Relaxed structures: Ba4SrTe5

In Ba4SrTe5, one Te atom in 20 (site 2 of 3) was replaced by As or Se. All runs used one cell of 40 atoms, in which the atoms and the lattice relaxed.

Ba4SrTe5 (R-3m), relaxed in r2SCAN+D4:
{"group": "R-3m", "cell": {"a": 4.924, "c": 60.365}, "sites": [["Ba", "6c", 0, 0, 0.2007], ["Ba", "6c", 0, 0, 0.398], ["Sr", "3a", 0, 0, 0], ["Te", "3b", 0, 0, 0.5], ["Te", "6c", 0, 0, 0.0987], ["Te", "6c", 0, 0, 0.3027]]}

As substituting for Te (site 2 of 3) in Ba4SrTe5 (R-3m), 1 in 20, spin-polarized, relaxed in r2SCAN:
{"group": "R3m", "cell": {"a": 9.848, "c": 60.671}, "sites": [["As", "3a", 0, 0, 0.9013], ["Ba", "3a", 0, 0, 0.2007], ["Ba", "3a", 0, 0, 0.398], ["Ba", "3a", 0, 0, 0.602], ["Ba", "3a", 0, 0, 0.7993], ["Ba", "9b", 0, 0.5, 0.398], ["Ba", "9b", 0.0066, 0.5033, 0.6015], ["Ba", "9b", 0.1672, 0.3344, 0.1329], ["Ba", "9b", 0.17, 0.34, 0.5345], ["Sr", "3a", 0, 0, 0], ["Sr", "9b", 0.0011, 0.5005, 0.9998], ["Te", "3a", 0, 0, 0.0989], ["Te", "3a", 0, 0, 0.3017], ["Te", "3a", 0, 0, 0.5009], ["Te", "3a", 0, 0, 0.6972], ["Te", "9b", 0, 0.5, 0.9013], ["Te", "9b", 0.0001, 0.5001, 0.3026], ["Te", "9b", 0.0002, 0.5001, 0.0987], ["Te", "9b", 0.1667, 0.3334, 0.8333], ["Te", "9b", 0.1668, 0.3336, 0.0306]]}

As substituting for Te (site 2 of 3) in Ba4SrTe5 (R-3m), 1 in 20, spin-polarized, relaxed in PBEsol:
{"group": "R3m", "cell": {"a": 9.685, "c": 59.604}, "sites": [["As", "3a", 0, 0, 0.9013], ["Ba", "3a", 0, 0, 0.2007], ["Ba", "3a", 0, 0, 0.398], ["Ba", "3a", 0, 0, 0.602], ["Ba", "3a", 0, 0, 0.7994], ["Ba", "9b", 0, 0.5, 0.398], ["Ba", "9b", 0.0076, 0.5038, 0.6013], ["Ba", "9b", 0.1673, 0.3346, 0.133], ["Ba", "9b", 0.1705, 0.3409, 0.5347], ["Sr", "3a", 0, 0, 0.9999], ["Sr", "9b", 0.0013, 0.5006, 0.9997], ["Te", "3a", 0, 0, 0.0989], ["Te", "3a", 0, 0, 0.3014], ["Te", "3a", 0, 0, 0.5012], ["Te", "3a", 0, 0, 0.6972], ["Te", "9b", 0, 0.5, 0.9013], ["Te", "9b", 0, 0.5, 0.5], ["Te", "9b", 0, 0.5, 0.3026], ["Te", "9b", 0.0003, 0.5002, 0.0987], ["Te", "9b", 0.1668, 0.3336, 0.0307]]}

As substituting for Te (site 2 of 3) in Ba4SrTe5 (R-3m), 1 in 20, spin-polarized, relaxed in r2SCAN+D4:
{"group": "R3m", "cell": {"a": 9.811, "c": 60.449}, "sites": [["As", "3a", 0, 0, 0.9013], ["Ba", "3a", 0, 0, 0.2007], ["Ba", "3a", 0, 0, 0.398], ["Ba", "3a", 0, 0, 0.602], ["Ba", "3a", 0, 0, 0.7993], ["Ba", "9b", 0, 0.5, 0.398], ["Ba", "9b", 0.0068, 0.5034, 0.6015], ["Ba", "9b", 0.1672, 0.3344, 0.1329], ["Ba", "9b", 0.1701, 0.3401, 0.5345], ["Sr", "3a", 0, 0, 0], ["Sr", "9b", 0.0011, 0.5006, 0.9998], ["Te", "3a", 0, 0, 0.0989], ["Te", "3a", 0, 0, 0.3017], ["Te", "3a", 0, 0, 0.501], ["Te", "3a", 0, 0, 0.6972], ["Te", "9b", 0, 0.5, 0.9013], ["Te", "9b", 0.0001, 0.5, 0.3027], ["Te", "9b", 0.0002, 0.5001, 0.0987], ["Te", "9b", 0.1667, 0.3334, 0.8333], ["Te", "9b", 0.1668, 0.3336, 0.0306]]}

As substituting for Te (site 2 of 3) in Ba4SrTe5 (R-3m), 1 in 20, spin-polarized, relaxed in HSE06 (doubtful: the run may have ended in a false, metastable or unconverged electronic or spin state):
{"group": "R3m", "cell": {"a": 9.825, "c": 60.522}, "sites": [["As", "3a", 0, 0, 0.0987], ["Ba", "3a", 0, 0, 0.2007], ["Ba", "3a", 0, 0, 0.3981], ["Ba", "3a", 0, 0, 0.6019], ["Ba", "3a", 0, 0, 0.7994], ["Ba", "9b", 0, 0.5, 0.6019], ["Ba", "9b", 0.001, 0.5005, 0.2005], ["Ba", "9b", 0.0059, 0.5029, 0.799], ["Ba", "9b", 0.1696, 0.3392, 0.7317], ["Sr", "3a", 0, 0, 0], ["Sr", "9b", 0.1672, 0.3343, 0.3335], ["Te", "3a", 0, 0, 0.3027], ["Te", "3a", 0, 0, 0.4992], ["Te", "3a", 0, 0, 0.6982], ["Te", "3a", 0, 0, 0.9011], ["Te", "9b", 0.0001, 0.5001, 0.5], ["Te", "9b", 0.0002, 0.5001, 0.3026], ["Te", "9b", 0.1667, 0.3333, 0.4321], ["Te", "9b", 0.1667, 0.3335, 0.0307], ["Te", "9b", 0.1668, 0.3335, 0.2346]]}

Se substituting for Te (site 2 of 3) in Ba4SrTe5 (R-3m), 1 in 20, relaxed in r2SCAN:
{"group": "R3m", "cell": {"a": 9.858, "c": 60.399}, "sites": [["Ba", "3a", 0, 0, 0.2006], ["Ba", "3a", 0, 0, 0.398], ["Ba", "3a", 0, 0, 0.602], ["Ba", "3a", 0, 0, 0.7994], ["Ba", "9b", 0.0001, 0.5, 0.398], ["Ba", "9b", 0.0083, 0.5041, 0.6009], ["Ba", "9b", 0.1676, 0.3352, 0.1332], ["Ba", "9b", 0.1707, 0.3415, 0.535], ["Se", "3a", 0, 0, 0.9013], ["Sr", "3a", 0, 0, 0], ["Sr", "9b", 0.0022, 0.5011, 0.9995], ["Te", "3a", 0, 0, 0.0991], ["Te", "3a", 0, 0, 0.3013], ["Te", "3a", 0, 0, 0.5013], ["Te", "3a", 0, 0, 0.697], ["Te", "9b", 0.0004, 0.5002, 0.0988], ["Te", "9b", 0.0011, 0.5006, 0.5003], ["Te", "9b", 0.1667, 0.3334, 0.2346], ["Te", "9b", 0.1668, 0.3336, 0.0305], ["Te", "9b", 0.1672, 0.3345, 0.6357]]}

Se substituting for Te (site 2 of 3) in Ba4SrTe5 (R-3m), 1 in 20, relaxed in PBEsol:
{"group": "R3m", "cell": {"a": 9.695, "c": 59.373}, "sites": [["Ba", "3a", 0, 0, 0.2006], ["Ba", "3a", 0, 0, 0.3979], ["Ba", "3a", 0, 0, 0.602], ["Ba", "3a", 0, 0, 0.7994], ["Ba", "9b", 0.002, 0.501, 0.2001], ["Ba", "9b", 0.0083, 0.5042, 0.7983], ["Ba", "9b", 0.1667, 0.3334, 0.9353], ["Ba", "9b", 0.1709, 0.3418, 0.7324], ["Se", "3a", 0, 0, 0.0987], ["Sr", "3a", 0, 0, 0], ["Sr", "9b", 0.1679, 0.3357, 0.3338], ["Te", "3a", 0, 0, 0.303], ["Te", "3a", 0, 0, 0.4986], ["Te", "3a", 0, 0, 0.6988], ["Te", "3a", 0, 0, 0.9009], ["Te", "9b", 0, 0.5, 0.0987], ["Te", "9b", 0.0004, 0.5002, 0.3027], ["Te", "9b", 0.0011, 0.5005, 0.6977], ["Te", "9b", 0.1669, 0.3337, 0.2345], ["Te", "9b", 0.1672, 0.3344, 0.833]]}

Se substituting for Te (site 2 of 3) in Ba4SrTe5 (R-3m), 1 in 20, relaxed in r2SCAN+D4:
{"group": "R3m", "cell": {"a": 9.821, "c": 60.177}, "sites": [["Ba", "3a", 0, 0, 0.2006], ["Ba", "3a", 0, 0, 0.398], ["Ba", "3a", 0, 0, 0.6021], ["Ba", "3a", 0, 0, 0.7994], ["Ba", "9b", 0.0001, 0.5, 0.398], ["Ba", "9b", 0.0084, 0.5042, 0.6009], ["Ba", "9b", 0.1676, 0.3352, 0.1332], ["Ba", "9b", 0.1708, 0.3416, 0.5351], ["Se", "3a", 0, 0, 0.9013], ["Sr", "3a", 0, 0, 0], ["Sr", "9b", 0.0023, 0.5011, 0.9995], ["Te", "3a", 0, 0, 0.099], ["Te", "3a", 0, 0, 0.3013], ["Te", "3a", 0, 0, 0.5013], ["Te", "3a", 0, 0, 0.697], ["Te", "9b", 0.0004, 0.5002, 0.0988], ["Te", "9b", 0.0011, 0.5006, 0.5003], ["Te", "9b", 0.1667, 0.3334, 0.2347], ["Te", "9b", 0.1668, 0.3337, 0.0305], ["Te", "9b", 0.1672, 0.3345, 0.6357]]}

Se substituting for Te (site 2 of 3) in Ba4SrTe5 (R-3m), 1 in 20, relaxed in HSE06:
{"group": "R3m", "cell": {"a": 9.834, "c": 60.242}, "sites": [["Ba", "3a", 0, 0, 0.2006], ["Ba", "3a", 0, 0, 0.3981], ["Ba", "3a", 0, 0, 0.602], ["Ba", "3a", 0, 0, 0.7994], ["Ba", "9b", 0.0001, 0.5, 0.3981], ["Ba", "9b", 0.0082, 0.5041, 0.6009], ["Ba", "9b", 0.1676, 0.3352, 0.1332], ["Ba", "9b", 0.1707, 0.3414, 0.535], ["Se", "3a", 0, 0, 0.9013], ["Sr", "3a", 0, 0, 0], ["Sr", "9b", 0.0023, 0.5011, 0.9995], ["Te", "3a", 0, 0, 0.0991], ["Te", "3a", 0, 0, 0.3013], ["Te", "3a", 0, 0, 0.5013], ["Te", "3a", 0, 0, 0.6971], ["Te", "9b", 0.0003, 0.5002, 0.0988], ["Te", "9b", 0.0011, 0.5006, 0.5003], ["Te", "9b", 0.1667, 0.3334, 0.2346], ["Te", "9b", 0.1668, 0.3336, 0.0306], ["Te", "9b", 0.1672, 0.3345, 0.6356]]}
